Relaxed structures from a DFT study of Hf on In's site next to Zn on Ga's site in InGaZnO4 (P2/m)

They can include metastable forms and reference structures, such as a clean host or a free molecule. Learned potentials proposed many of the starting structures, and made any amorphous part.

A periodic cell (Ga23HfIn23O96Zn25, charge +1, net moment 1 μB), relaxed in HSE06:
168
Lattice="-9.4983 3.2922 -8.6329 -2.0037 -9.8765 8.6329 -7.7547 6.5843 8.6329" pbc="T T T"
O -11.453 4.957 -5.457
O -8.59 3.303 -5.349
In -10.508 -0.014 -4.411
In -7.603 1.645 -4.39
In -10.507 3.311 -4.394
O -6.663 0.029 -3.291
O -9.554 1.644 -3.293
O -12.371 3.288 -3.312
O -9.576 -1.608 -3.182
Ga -9.573 1.644 -1.455
Zn -12.457 0.003 -1.342
Zn -6.702 0.01 -1.298
Ga -3.806 1.652 -1.254
Zn -12.452 3.291 -1.335
Zn -6.704 3.279 -1.312
Zn -12.437 6.587 -1.318
Ga -9.55 -1.642 -1.237
Ga -9.541 4.932 -1.234
Ga -15.312 8.231 -1.231
O -10.467 -3.28 -1.065
O -4.719 0.014 -1.059
O -10.442 0.063 -0.964
O -10.436 3.228 -0.962
O -7.712 -1.639 -0.939
O -13.468 1.647 -0.939
O -13.458 4.936 -0.926
O -7.832 1.647 -0.826
O -9.553 -4.921 0.921
O -9.546 -1.659 0.913
O -3.776 -1.598 0.933
O -3.799 1.661 0.93
O -15.302 4.922 0.898
O -9.527 4.939 0.912
O -15.296 8.225 0.924
O -12.539 -3.285 1.032
O -12.557 -0.002 1.031
O -6.786 0.001 1.037
O -1.043 0.01 1.032
O -12.553 3.291 1.041
O -6.784 3.291 1.04
O -12.536 6.579 1.038
O -6.824 -3.278 1.083
Ga -7.716 -4.934 1.246
Ga -13.459 -1.65 1.239
Ga -1.939 -1.639 1.222
Zn -10.586 -0.029 1.246
Ga -13.465 1.645 1.227
Ga -7.677 1.647 1.245
Zn -10.578 3.316 1.245
Ga -13.457 4.941 1.236
Zn -10.561 -6.575 1.293
Zn -4.853 -3.201 1.267
Ga -7.715 -1.633 1.27
Zn -4.806 0.027 1.349
Zn -16.295 6.582 1.306
Zn -10.572 -3.293 1.35
O -9.527 1.642 1.56
O -7.715 -4.944 3.198
O -13.456 -1.652 3.186
O -7.714 -1.618 3.218
O -1.958 -1.636 3.172
O -13.476 1.647 3.167
O -7.598 1.645 3.233
O -7.706 4.92 3.215
O -13.47 4.953 3.187
O -13.44 8.221 3.179
O -10.609 -3.303 3.337
O -4.842 -3.295 3.278
O -10.614 -0.073 3.274
O -4.851 0.001 3.333
O -16.349 3.306 3.345
O -4.851 3.301 3.329
O -10.612 3.362 3.273
O -16.333 6.564 3.296
O -10.609 6.578 3.324
Hf -9.615 1.643 3.897
In -6.752 -6.586 4.306
In -9.63 -4.949 4.34
In -3.883 -4.941 4.313
In -12.505 -3.292 4.335
In -6.752 -3.298 4.29
In -15.374 -1.641 4.324
In -3.868 -1.649 4.309
In -12.52 -0.011 4.282
In -15.381 1.647 4.333
In -3.87 1.65 4.324
In -12.522 3.305 4.275
In -12.507 6.585 4.335
In -9.635 -1.663 4.361
In -6.731 -0.008 4.391
In -6.731 3.301 4.376
In -15.38 4.945 4.358
In -9.634 4.952 4.356
O -8.737 0.135 5.231
O -11.42 1.647 5.183
O -8.734 3.158 5.229
O -8.665 -6.616 5.329
O -2.91 -6.582 5.311
O -14.4 -3.288 5.327
O -8.643 -3.293 5.329
O -2.878 -3.295 5.306
O -14.389 0.008 5.329
O -14.384 3.289 5.332
O -5.798 -8.221 5.428
O -5.804 -4.94 5.424
O -5.799 -1.671 5.438
O -11.565 -1.631 5.447
O -11.57 4.921 5.447
O -11.57 -4.975 5.455
O -17.303 1.646 5.453
O -5.781 1.65 5.462
Zn -11.551 1.643 7.143
Zn -8.732 0.033 7.245
Zn -8.734 3.247 7.234
Zn -2.946 -6.584 7.303
Zn -8.696 -3.291 7.325
Zn -14.432 0.004 7.321
Zn -14.43 3.295 7.322
Zn -8.7 6.58 7.322
Ga -5.812 -4.942 7.377
Ga -5.821 -1.651 7.394
Ga -11.559 -1.643 7.401
Ga -5.813 1.64 7.405
Ga -17.304 1.656 7.399
Ga -11.572 4.934 7.4
O -6.745 -0.006 7.518
O -6.728 -6.586 7.574
O -12.459 -3.305 7.583
O -6.717 -3.301 7.588
O -18.218 0.006 7.602
O -6.747 3.291 7.554
O -3.97 -8.228 7.703
O -9.706 -4.947 7.691
O -3.968 -4.935 7.687
O -15.47 -1.648 7.707
O -9.706 -1.628 7.675
O -12.48 -0.031 7.688
O -15.461 1.653 7.716
O -12.483 3.314 7.692
O -9.711 4.909 7.681
O -9.708 1.643 7.852
O -5.807 -1.644 9.539
O -5.797 -4.941 9.557
O -11.515 -1.689 9.585
O -8.79 -3.306 9.678
O -14.573 0.001 9.691
O -8.747 -0.044 9.713
O -8.76 3.32 9.731
O -11.514 1.647 9.804
Ga -9.573 1.634 9.836
Ga -3.959 -8.218 9.856
Ga -9.698 -4.944 9.901
Ga -15.457 -1.654 9.86
Ga -9.683 -1.659 9.897
Zn -12.607 -0.09 9.897
Zn -6.81 -6.576 9.978
Zn -12.564 -3.311 9.972
Zn -6.811 -3.298 9.96
Zn -6.796 -0.014 9.995
O -9.696 -1.657 11.842
O -9.705 1.624 11.792
O -12.604 0.005 11.905
O -6.854 -3.29 11.951
In -11.631 -1.644 12.934
In -8.754 -3.29 12.958
In -8.756 -0.003 12.969
O -10.656 -3.295 13.966
O -7.811 -4.928 14.089

A periodic cell (Ga23HfIn23O96Zn25), relaxed in HSE06:
168
Lattice="-9.4983 3.2922 -8.6329 -2.0037 -9.8765 8.6329 -7.7547 6.5843 8.6329" pbc="T T T"
O -11.458 4.95 -5.467
O -8.587 3.297 -5.347
In -10.518 -0.017 -4.421
In -7.606 1.643 -4.357
In -10.514 3.303 -4.412
O -6.661 0.018 -3.292
O -9.585 1.641 -3.315
O -12.368 3.288 -3.309
O -9.588 -1.611 -3.194
Ga -9.563 1.643 -1.469
Zn -12.444 0.007 -1.326
Zn -6.707 0.003 -1.256
Ga -3.804 1.646 -1.251
Zn -12.441 3.287 -1.324
Zn -6.709 3.289 -1.253
Zn -12.441 6.579 -1.326
Ga -9.552 -1.641 -1.245
Ga -9.554 4.929 -1.243
Ga -15.306 8.231 -1.234
O -10.467 -3.284 -1.057
O -4.7 0.004 -1.082
O -7.723 -1.676 -0.99
O -10.434 0.061 -0.967
O -10.434 3.225 -0.965
O -13.464 1.649 -0.935
O -7.818 1.645 -0.942
O -13.447 4.932 -0.919
O -9.54 -4.932 0.921
O -9.527 -1.659 0.92
O -3.792 -1.662 0.878
O -3.803 1.643 0.924
O -15.298 4.932 0.899
O -9.529 4.945 0.92
O -15.292 8.221 0.916
O -12.535 -3.288 1.041
O -6.784 -3.31 1.039
O -6.728 -0.1 0.964
O -12.549 0 1.034
O -1.046 -0.004 1.032
O -12.551 3.293 1.047
O -6.73 3.391 0.964
O -12.54 6.58 1.049
Ga -7.701 -4.947 1.248
Ga -1.952 -1.659 1.201
Zn -7.653 1.644 1.22
Zn -10.559 -6.581 1.297
Zn -10.556 -3.294 1.339
Zn -4.805 -3.302 1.321
Ga -7.681 -1.656 1.259
Ga -13.448 -1.647 1.252
Zn -10.568 -0.02 1.271
Zn -4.811 -0.014 1.334
Ga -13.453 1.646 1.257
Zn -10.568 3.306 1.271
Ga -13.455 4.939 1.255
Zn -16.322 6.577 1.3
O -9.601 1.642 1.647
O -1.977 -1.644 3.15
O -7.706 -4.95 3.196
O -13.451 -1.647 3.197
O -7.703 -1.643 3.209
O -13.448 1.641 3.199
O -13.47 4.944 3.199
O -7.703 4.936 3.209
O -13.445 8.236 3.183
O -10.602 -3.317 3.328
O -4.847 -3.284 3.312
O -10.643 -0.076 3.327
O -4.837 -0.009 3.328
O -7.597 1.644 3.306
O -16.36 3.308 3.322
O -4.846 3.295 3.328
O -10.643 3.358 3.324
O -16.34 6.572 3.288
O -10.606 6.593 3.307
Hf -9.588 1.642 3.87
In -6.758 -6.582 4.344
In -3.882 -4.936 4.319
In -12.506 -3.302 4.317
In -6.751 -3.297 4.303
In -9.631 -1.673 4.347
In -15.377 -1.646 4.312
In -3.871 -1.648 4.331
In -15.387 1.647 4.306
In -3.872 1.644 4.323
In -12.518 3.302 4.341
In -9.633 4.962 4.337
In -12.511 6.589 4.328
In -9.631 -4.955 4.352
In -12.516 -0.013 4.353
In -6.727 -0.009 4.37
In -6.729 3.299 4.369
In -15.388 4.948 4.356
O -8.728 0.1 5.218
O -8.728 3.191 5.215
O -8.666 -6.605 5.343
O -2.907 -6.584 5.318
O -14.399 -3.293 5.321
O -8.64 -3.296 5.327
O -2.877 -3.289 5.319
O -14.416 0.002 5.324
O -11.437 1.643 5.335
O -14.41 3.28 5.32
O -5.796 -8.229 5.431
O -11.59 -4.979 5.442
O -5.802 -4.925 5.44
O -11.562 -1.674 5.448
O -17.313 1.649 5.436
O -11.558 4.951 5.439
O -5.806 -1.658 5.454
O -5.763 1.644 5.477
Zn -8.712 0.025 7.213
Zn -8.71 3.264 7.204
Zn -2.945 -6.581 7.306
Zn -8.694 -3.283 7.321
Zn -14.444 -0.001 7.318
Ga -11.526 1.644 7.287
Zn -14.442 3.278 7.316
Zn -8.693 6.585 7.314
Ga -5.802 -4.941 7.391
Ga -11.553 -1.648 7.392
Ga -5.812 -1.646 7.405
Ga -5.799 1.641 7.41
Ga -17.307 1.655 7.385
Ga -11.557 4.938 7.386
O -6.703 -6.586 7.55
O -12.45 0.018 7.519
O -12.45 3.267 7.518
O -9.73 -4.911 7.643
O -12.469 -3.301 7.593
O -6.714 -3.294 7.607
O -18.216 0.006 7.597
O -6.741 -0.004 7.551
O -6.739 3.293 7.556
O -3.962 -8.229 7.707
O -3.955 -4.933 7.69
O -15.464 -1.653 7.701
O -9.704 -1.617 7.667
O -15.468 1.638 7.697
O -9.71 1.648 7.712
O -9.697 4.914 7.668
O -11.548 -1.631 9.533
O -5.783 -4.94 9.559
O -5.797 -1.632 9.562
O -11.557 1.645 9.557
O -8.804 -3.271 9.666
O -14.539 -0.005 9.658
O -8.794 0.004 9.684
O -8.797 3.283 9.697
Ga -3.963 -8.225 9.847
Ga -9.718 1.641 9.841
Ga -9.689 -4.93 9.893
Zn -6.817 -3.296 9.94
Ga -15.449 -1.651 9.87
Ga -9.705 -1.628 9.87
Zn -6.819 -6.58 9.97
Zn -12.56 -3.289 9.953
Zn -12.563 0.016 9.963
Zn -6.83 0.005 9.966
O -9.715 -1.643 11.819
O -9.726 1.629 11.805
O -6.86 -3.292 11.935
O -12.619 0.007 11.946
In -8.759 -3.285 12.939
In -11.638 -1.639 12.942
In -8.765 0.004 12.951
O -10.653 -3.285 13.96
O -7.812 -4.925 14.084

A periodic cell (Ga23HfIn23O96Zn25, charge +1, net moment 1 μB), relaxed in DD-r2SCAN (24.7% exact exchange):
168
Lattice="-9.4467 3.2725 -8.5453 -1.9887 -9.8174 8.5453 -7.7065 6.545 8.5453" pbc="T T T"
O -11.389 4.928 -5.398
O -8.541 3.285 -5.292
In -10.448 -0.014 -4.362
In -7.562 1.635 -4.342
In -10.448 3.29 -4.345
O -9.5 1.633 -3.253
O -12.3 3.269 -3.269
O -6.626 0.03 -3.246
O -9.523 -1.597 -3.14
Ga -9.519 1.634 -1.428
Zn -12.381 0.002 -1.311
Zn -6.662 0.01 -1.27
Zn -12.377 3.272 -1.306
Zn -6.664 3.256 -1.284
Zn -12.363 6.548 -1.289
Ga -9.497 -1.632 -1.212
Ga -3.786 1.641 -1.227
Ga -9.488 4.901 -1.209
Ga -15.225 8.182 -1.207
O -10.406 -3.261 -1.044
O -4.692 0.012 -1.037
O -7.669 -1.631 -0.924
O -10.38 0.062 -0.945
O -13.391 1.638 -0.923
O -10.376 3.207 -0.944
O -13.381 4.906 -0.911
O -7.788 1.636 -0.811
O -9.496 -4.892 0.92
O -9.489 -1.649 0.912
O -3.752 -1.589 0.932
O -3.775 1.65 0.928
O -15.212 4.893 0.895
O -9.47 4.909 0.91
O -15.205 8.175 0.923
O -12.465 -3.266 1.024
O -12.484 -0.002 1.024
O -6.746 -0.001 1.029
O -1.036 0.01 1.027
O -12.48 3.272 1.035
O -6.744 3.271 1.031
O -12.463 6.54 1.03
O -6.785 -3.259 1.077
Ga -7.67 -4.905 1.237
Ga -13.378 -1.641 1.227
Ga -1.925 -1.629 1.211
Zn -10.525 -0.028 1.234
Ga -13.385 1.635 1.214
Ga -7.629 1.636 1.235
Zn -10.518 3.295 1.233
Ga -13.377 4.912 1.225
Zn -10.501 -6.536 1.279
Zn -10.511 -3.273 1.337
Zn -4.829 -3.178 1.257
Ga -7.669 -1.624 1.258
Zn -4.779 0.026 1.334
Zn -16.202 6.541 1.29
O -9.469 1.632 1.541
O -1.946 -1.627 3.143
O -13.397 1.636 3.139
O -7.669 -4.916 3.172
O -4.811 -3.277 3.25
O -13.377 -1.644 3.157
O -7.667 -1.608 3.19
O -10.553 -0.08 3.242
O -7.545 1.634 3.202
O -10.552 3.348 3.241
O -13.392 4.925 3.159
O -7.66 4.89 3.186
O -13.359 8.171 3.151
O -10.545 -3.284 3.308
O -4.821 -0.001 3.303
O -16.252 3.286 3.314
O -4.821 3.282 3.298
O -16.236 6.522 3.264
O -10.547 6.539 3.295
Hf -9.558 1.633 3.863
In -12.446 -0.013 4.243
In -12.448 3.286 4.236
In -6.711 -6.547 4.271
In -9.572 -4.92 4.306
In -3.859 -4.912 4.284
In -12.431 -3.273 4.3
In -6.71 -3.279 4.253
In -9.577 -1.654 4.327
In -15.283 -1.631 4.288
In -3.844 -1.64 4.274
In -15.29 1.637 4.296
In -3.846 1.64 4.286
In -6.689 3.282 4.338
In -15.289 4.916 4.324
In -9.577 4.923 4.32
In -12.433 6.545 4.301
In -6.69 -0.009 4.354
O -11.352 1.637 5.135
O -8.684 0.134 5.188
O -8.68 3.139 5.185
O -8.613 -6.579 5.286
O -2.89 -6.544 5.269
O -14.315 -3.269 5.283
O -8.589 -3.274 5.287
O -2.857 -3.276 5.265
O -14.302 0.008 5.285
O -14.298 3.268 5.288
O -5.762 -8.173 5.385
O -11.502 -4.947 5.41
O -5.77 -4.911 5.381
O -5.762 -1.662 5.393
O -11.498 -1.621 5.404
O -17.201 1.636 5.406
O -5.744 1.64 5.416
O -11.502 4.89 5.403
Zn -11.482 1.633 7.077
Zn -2.924 -6.546 7.246
Zn -8.678 0.035 7.187
Zn -8.68 3.225 7.176
Ga -5.778 -4.914 7.317
Zn -8.64 -3.272 7.266
Ga -11.49 -1.632 7.34
Ga -5.786 -1.641 7.331
Zn -14.343 0.005 7.262
Ga -17.203 1.646 7.336
Ga -5.777 1.63 7.341
Zn -14.341 3.273 7.264
Ga -11.503 4.902 7.339
Zn -8.644 6.541 7.263
O -6.686 -6.548 7.509
O -12.383 -3.284 7.516
O -6.675 -3.281 7.523
O -18.109 0.005 7.535
O -6.703 -0.006 7.452
O -6.705 3.271 7.487
O -3.945 -8.18 7.632
O -9.648 -4.919 7.618
O -3.942 -4.906 7.614
O -15.378 -1.637 7.634
O -9.647 -1.618 7.604
O -12.402 -0.027 7.623
O -15.37 1.643 7.644
O -12.405 3.29 7.626
O -9.652 4.878 7.609
O -9.654 1.633 7.78
O -5.768 -1.634 9.449
O -5.758 -4.912 9.466
O -11.444 -1.681 9.495
O -8.736 -3.287 9.582
O -14.487 0.001 9.597
O -8.692 -0.044 9.618
O -8.706 3.3 9.638
O -11.448 1.636 9.721
Ga -9.511 1.623 9.742
Ga -3.93 -8.17 9.758
Ga -9.636 -4.915 9.8
Ga -15.362 -1.645 9.762
Ga -9.621 -1.65 9.795
Zn -12.535 -0.094 9.801
Zn -6.769 -6.537 9.874
Zn -12.489 -3.293 9.87
Zn -6.768 -3.279 9.857
Zn -6.753 -0.013 9.891
O -9.634 -1.646 11.725
O -9.647 1.613 11.677
O -6.808 -3.27 11.832
O -12.527 0.006 11.79
In -8.698 -3.271 12.832
In -11.559 -1.634 12.809
In -8.7 -0.003 12.844
O -10.588 -3.275 13.835
O -7.761 -4.898 13.955

A periodic cell (Ga23HfIn23O96Zn25), relaxed in DD-r2SCAN (24.7% exact exchange):
168
Lattice="-9.4467 3.2725 -8.5453 -1.9887 -9.8174 8.5453 -7.7065 6.545 8.5453" pbc="T T T"
O -11.393 4.921 -5.408
O -8.537 3.278 -5.29
In -10.457 -0.017 -4.372
In -10.454 3.282 -4.362
In -7.564 1.633 -4.307
O -9.531 1.631 -3.273
O -12.295 3.268 -3.265
O -9.535 -1.6 -3.153
O -6.623 0.018 -3.248
Ga -9.509 1.633 -1.439
Zn -12.368 0.006 -1.298
Zn -12.366 3.267 -1.295
Zn -12.367 6.54 -1.298
Ga -9.499 -1.631 -1.22
Zn -6.666 0.004 -1.232
Ga -3.783 1.636 -1.227
Zn -6.668 3.267 -1.229
Ga -9.501 4.898 -1.218
Ga -15.218 8.183 -1.211
O -4.672 0.005 -1.062
O -10.406 -3.265 -1.037
O -7.679 -1.666 -0.974
O -10.373 0.06 -0.948
O -13.387 1.638 -0.92
O -7.773 1.634 -0.926
O -10.373 3.205 -0.946
O -13.37 4.903 -0.905
O -9.482 -4.903 0.918
O -9.47 -1.65 0.917
O -3.767 -1.652 0.876
O -3.776 1.633 0.921
O -15.207 4.902 0.897
O -9.472 4.915 0.918
O -15.201 8.172 0.915
O -12.461 -3.268 1.033
O -6.744 -3.29 1.031
O -6.686 -0.1 0.96
O -12.476 0 1.026
O -1.039 -0.004 1.026
O -12.478 3.273 1.039
O -6.689 3.371 0.96
O -12.467 6.541 1.041
Ga -7.654 -4.918 1.235
Ga -13.367 -1.637 1.24
Ga -7.635 -1.646 1.245
Ga -1.937 -1.649 1.189
Ga -13.371 1.636 1.245
Zn -7.604 1.634 1.21
Ga -13.374 4.909 1.244
Zn -10.497 -6.541 1.283
Zn -10.496 -3.275 1.324
Zn -4.777 -3.281 1.304
Zn -10.507 -0.021 1.259
Zn -4.782 -0.013 1.32
Zn -10.507 3.287 1.258
Zn -16.228 6.537 1.284
O -9.544 1.632 1.623
O -1.964 -1.635 3.12
O -7.659 -4.921 3.166
O -13.371 -1.637 3.168
O -7.657 -1.634 3.179
O -13.366 1.631 3.172
O -13.391 4.915 3.171
O -7.657 4.906 3.18
O -13.364 8.187 3.154
O -10.538 -3.299 3.297
O -4.815 -3.265 3.28
O -10.583 -0.081 3.293
O -4.805 -0.01 3.298
O -7.546 1.634 3.272
O -16.263 3.289 3.291
O -10.583 3.342 3.291
O -4.814 3.275 3.297
O -16.242 6.532 3.257
O -10.542 6.555 3.275
Hf -9.532 1.632 3.838
In -6.716 -6.543 4.307
In -9.572 -4.926 4.316
In -3.857 -4.907 4.281
In -12.431 -3.283 4.279
In -6.709 -3.278 4.264
In -9.572 -1.664 4.31
In -15.286 -1.636 4.274
In -3.846 -1.639 4.295
In -12.441 -0.014 4.317
In -6.685 -0.01 4.329
In -15.295 1.638 4.268
In -3.846 1.634 4.286
In -12.444 3.282 4.306
In -6.687 3.279 4.329
In -15.296 4.918 4.32
In -9.575 4.933 4.3
In -12.436 6.55 4.29
O -8.674 0.099 5.175
O -8.675 3.172 5.172
O -8.612 -6.567 5.299
O -2.887 -6.545 5.273
O -14.313 -3.273 5.278
O -8.586 -3.277 5.284
O -2.856 -3.271 5.275
O -14.331 0.002 5.28
O -11.366 1.633 5.292
O -14.325 3.259 5.277
O -5.759 -8.18 5.385
O -11.522 -4.951 5.396
O -5.765 -4.896 5.394
O -11.492 -1.665 5.403
O -5.769 -1.649 5.407
O -17.21 1.639 5.389
O -5.728 1.634 5.429
O -11.488 4.922 5.392
Zn -8.653 3.245 7.147
Zn -2.922 -6.542 7.246
Zn -8.654 0.024 7.156
Ga -11.456 1.634 7.231
Ga -5.766 -4.912 7.329
Zn -8.638 -3.265 7.263
Ga -11.485 -1.639 7.329
Ga -5.775 -1.637 7.341
Zn -14.355 -0.001 7.258
Ga -17.205 1.645 7.322
Ga -5.763 1.631 7.346
Zn -14.353 3.258 7.258
Ga -11.488 4.909 7.322
Zn -8.637 6.546 7.253
O -6.659 -6.547 7.483
O -12.393 -3.282 7.526
O -6.67 -3.275 7.54
O -18.106 0.005 7.529
O -12.374 0.017 7.452
O -6.697 -0.005 7.485
O -12.374 3.249 7.451
O -6.695 3.273 7.489
O -3.936 -8.18 7.633
O -9.672 -4.884 7.571
O -3.929 -4.903 7.617
O -15.372 -1.643 7.628
O -9.645 -1.609 7.595
O -15.377 1.628 7.624
O -9.649 1.638 7.64
O -9.638 4.885 7.595
O -11.475 -1.621 9.443
O -5.744 -4.911 9.469
O -5.757 -1.623 9.473
O -11.484 1.636 9.46
O -8.749 -3.252 9.57
O -14.45 -0.005 9.562
O -8.738 0.003 9.585
O -8.741 3.265 9.6
Ga -3.933 -8.176 9.749
Ga -9.654 1.631 9.741
Ga -9.627 -4.901 9.791
Zn -12.484 -3.269 9.85
Zn -6.774 -3.278 9.838
Ga -15.354 -1.641 9.77
Ga -9.642 -1.619 9.769
Zn -6.774 -6.543 9.867
Zn -12.488 0.016 9.858
Zn -6.787 0.005 9.862
O -9.652 -1.633 11.701
O -9.664 1.618 11.686
O -6.814 -3.272 11.816
O -12.54 0.008 11.826
In -8.702 -3.265 12.813
In -11.564 -1.629 12.816
In -8.708 0.004 12.825
O -10.584 -3.264 13.827
O -7.761 -4.895 13.949

A periodic cell (Ga23HfIn23O96Zn25), relaxed in r2SCAN:
168
Lattice="-9.5138 3.2959 -8.5977 -2.0024 -9.8877 8.5977 -7.7605 6.5918 8.5977" pbc="T T T"
O -11.475 4.957 -5.444
O -8.597 3.302 -5.33
In -10.531 -0.017 -4.401
In -10.528 3.306 -4.389
In -7.617 1.645 -4.335
O -6.67 0.019 -3.261
O -9.597 1.643 -3.293
O -12.382 3.292 -3.277
O -9.601 -1.611 -3.169
Ga -9.576 1.644 -1.447
Zn -12.455 0.007 -1.302
Zn -12.453 3.29 -1.299
Zn -12.455 6.586 -1.302
Ga -9.566 -1.642 -1.224
Zn -6.714 0.006 -1.239
Ga -3.811 1.647 -1.231
Zn -6.716 3.289 -1.236
Ga -9.568 4.933 -1.222
Ga -15.327 8.241 -1.215
O -4.711 0.005 -1.065
O -10.484 -3.287 -1.038
O -7.73 -1.677 -0.973
O -10.45 0.063 -0.948
O -7.827 1.646 -0.928
O -13.479 1.65 -0.922
O -10.45 3.226 -0.946
O -13.462 4.938 -0.908
O -9.552 -4.936 0.921
O -9.541 -1.66 0.921
O -3.798 -1.663 0.88
O -3.807 1.644 0.925
O -15.317 4.936 0.901
O -9.543 4.948 0.921
O -15.311 8.229 0.919
O -12.544 -3.292 1.034
O -6.785 -3.312 1.033
O -6.731 -0.095 0.962
O -12.557 0 1.027
O -1.042 -0.005 1.027
O -12.559 3.296 1.04
O -6.734 3.389 0.96
O -12.549 6.587 1.042
Ga -7.706 -4.952 1.238
Ga -7.687 -1.655 1.245
Ga -1.95 -1.662 1.193
Ga -13.46 -1.648 1.244
Ga -13.464 1.648 1.249
Zn -7.658 1.646 1.216
Ga -13.467 4.943 1.248
Zn -10.571 -6.588 1.287
Zn -10.569 -3.297 1.329
Zn -4.809 -3.306 1.309
Zn -10.579 -0.018 1.264
Zn -4.816 -0.013 1.326
Zn -10.579 3.307 1.263
Zn -16.343 6.584 1.288
O -9.609 1.643 1.633
O -1.98 -1.645 3.137
O -7.714 -4.956 3.182
O -13.464 -1.647 3.185
O -7.711 -1.643 3.194
O -13.46 1.642 3.189
O -13.484 4.948 3.188
O -7.711 4.939 3.195
O -13.458 8.246 3.17
O -10.611 -3.32 3.311
O -4.848 -3.288 3.293
O -10.655 -0.075 3.31
O -4.841 -0.009 3.313
O -7.605 1.646 3.287
O -16.378 3.312 3.305
O -4.85 3.298 3.311
O -10.655 3.359 3.307
O -16.355 6.578 3.269
O -10.615 6.599 3.288
Hf -9.598 1.644 3.854
In -6.763 -6.59 4.333
In -9.639 -4.96 4.341
In -3.884 -4.942 4.31
In -12.519 -3.305 4.306
In -6.757 -3.301 4.288
In -9.638 -1.674 4.336
In -15.393 -1.648 4.3
In -3.873 -1.65 4.322
In -12.527 -0.012 4.347
In -15.403 1.649 4.294
In -3.874 1.646 4.313
In -12.53 3.303 4.335
In -15.403 4.953 4.345
In -9.641 4.966 4.326
In -12.523 6.596 4.315
In -6.735 -0.01 4.358
In -6.736 3.302 4.357
O -8.74 0.107 5.21
O -8.74 3.187 5.206
O -8.674 -6.614 5.339
O -2.908 -6.593 5.313
O -14.414 -3.296 5.317
O -8.646 -3.3 5.323
O -2.875 -3.294 5.315
O -14.433 0.003 5.32
O -11.437 1.645 5.326
O -14.427 3.283 5.318
O -5.798 -8.239 5.42
O -11.602 -4.986 5.432
O -5.806 -4.93 5.43
O -11.571 -1.677 5.439
O -5.81 -1.662 5.444
O -17.331 1.65 5.426
O -11.567 4.956 5.428
O -5.769 1.645 5.466
Zn -8.717 0.026 7.198
Zn -8.716 3.268 7.187
Zn -2.943 -6.589 7.294
Zn -8.699 -3.288 7.31
Zn -14.456 -0.001 7.306
Ga -11.536 1.646 7.279
Zn -14.454 3.282 7.306
Zn -8.699 6.592 7.3
Ga -5.807 -4.948 7.377
Ga -11.566 -1.65 7.377
Ga -5.818 -1.649 7.39
Ga -5.806 1.642 7.394
Ga -17.327 1.657 7.37
Ga -11.57 4.944 7.37
O -6.712 -6.594 7.532
O -12.466 0.018 7.5
O -6.752 -0.005 7.535
O -12.466 3.272 7.5
O -6.75 3.296 7.54
O -9.736 -4.918 7.624
O -12.485 -3.305 7.578
O -6.723 -3.299 7.593
O -9.709 -1.619 7.645
O -18.239 0.006 7.582
O -9.702 4.918 7.645
O -3.961 -8.238 7.682
O -3.954 -4.938 7.668
O -15.478 -1.655 7.678
O -15.482 1.64 7.675
O -9.712 1.65 7.69
O -5.787 -4.948 9.526
O -11.559 -1.632 9.499
O -5.801 -1.634 9.53
O -11.567 1.647 9.512
O -8.806 -3.276 9.624
O -14.545 -0.005 9.615
O -8.794 0.003 9.641
O -8.798 3.287 9.658
Ga -3.96 -8.235 9.806
Ga -9.694 -4.938 9.844
Ga -15.46 -1.653 9.826
Ga -9.708 -1.63 9.824
Ga -9.721 1.642 9.798
Zn -6.823 -6.591 9.926
Zn -12.571 -3.293 9.907
Zn -6.821 -3.302 9.895
Zn -12.574 0.017 9.916
Zn -6.835 0.005 9.92
O -9.721 -1.645 11.77
O -9.734 1.628 11.756
O -6.861 -3.296 11.88
O -12.628 0.008 11.892
In -8.763 -3.29 12.89
In -11.645 -1.642 12.893
In -8.769 0.004 12.904
O -10.658 -3.289 13.918
O -7.814 -4.93 14.038
